Relaxed structures: P4/nmm WO3(001) on Pna21 CdP2(100)

1 cell of WO3(001) on 1 of CdP2(100), with [010] along [001]; the film is strained by +1.9% and −2.5% in the plane and +1.0% along its normal. The learned potential PET-MAD placed the film on the substrate, for up to three pairs of terminations. DFT then relaxed up to 6 Å on each side of the interface, with the rest of the substrate held and the rest of the film rigid, and the same atoms of each slab alone.

The strained slab of P4/nmm WO3(001) alone (36 O and 12 W atoms), relaxed in r2SCAN+rVV10:
48
Lattice="5.1701 0 0 0 5.4024 0 0 0 38.4" pbc="T T F"
O 4.149 2.597 7.198
W 4.152 2.595 8.882
O 2.884 1.165 9.172
O 0.339 1.266 9.179
O 2.791 3.924 9.184
O 0.246 4.027 9.17
W 1.566 5.296 9.603
O 4.153 2.592 11.221
O 1.564 5.299 11.325
W 4.151 2.594 12.958
O 2.869 1.233 13.263
O 0.283 1.254 13.261
O 2.842 3.929 13.259
O 0.258 3.958 13.262
W 1.565 5.295 13.545
O 4.152 2.594 15.195
O 1.567 5.295 15.286
W 4.151 2.594 16.935
O 2.869 1.233 17.222
O 0.283 1.254 17.22
O 2.842 3.929 17.218
O 0.258 3.958 17.221
W 1.565 5.295 17.504
O 4.152 2.594 19.154
O 1.567 5.295 19.245
W 4.151 2.594 20.894
O 2.869 1.233 21.181
O 0.283 1.254 21.179
O 2.842 3.929 21.177
O 0.258 3.958 21.18
W 1.565 5.295 21.463
O 4.152 2.594 23.113
O 1.567 5.295 23.204
W 4.151 2.594 24.853
O 2.869 1.233 25.14
O 0.283 1.254 25.138
O 2.842 3.929 25.136
O 0.258 3.958 25.139
W 1.565 5.295 25.422
O 4.15 2.591 27.13
O 1.567 5.298 27.168
W 4.156 2.596 28.844
O 2.894 1.247 29.275
O 0.27 1.29 29.273
O 0.229 3.94 29.262
O 2.849 3.889 29.274
W 1.573 5.297 29.563
O 1.561 5.294 31.246
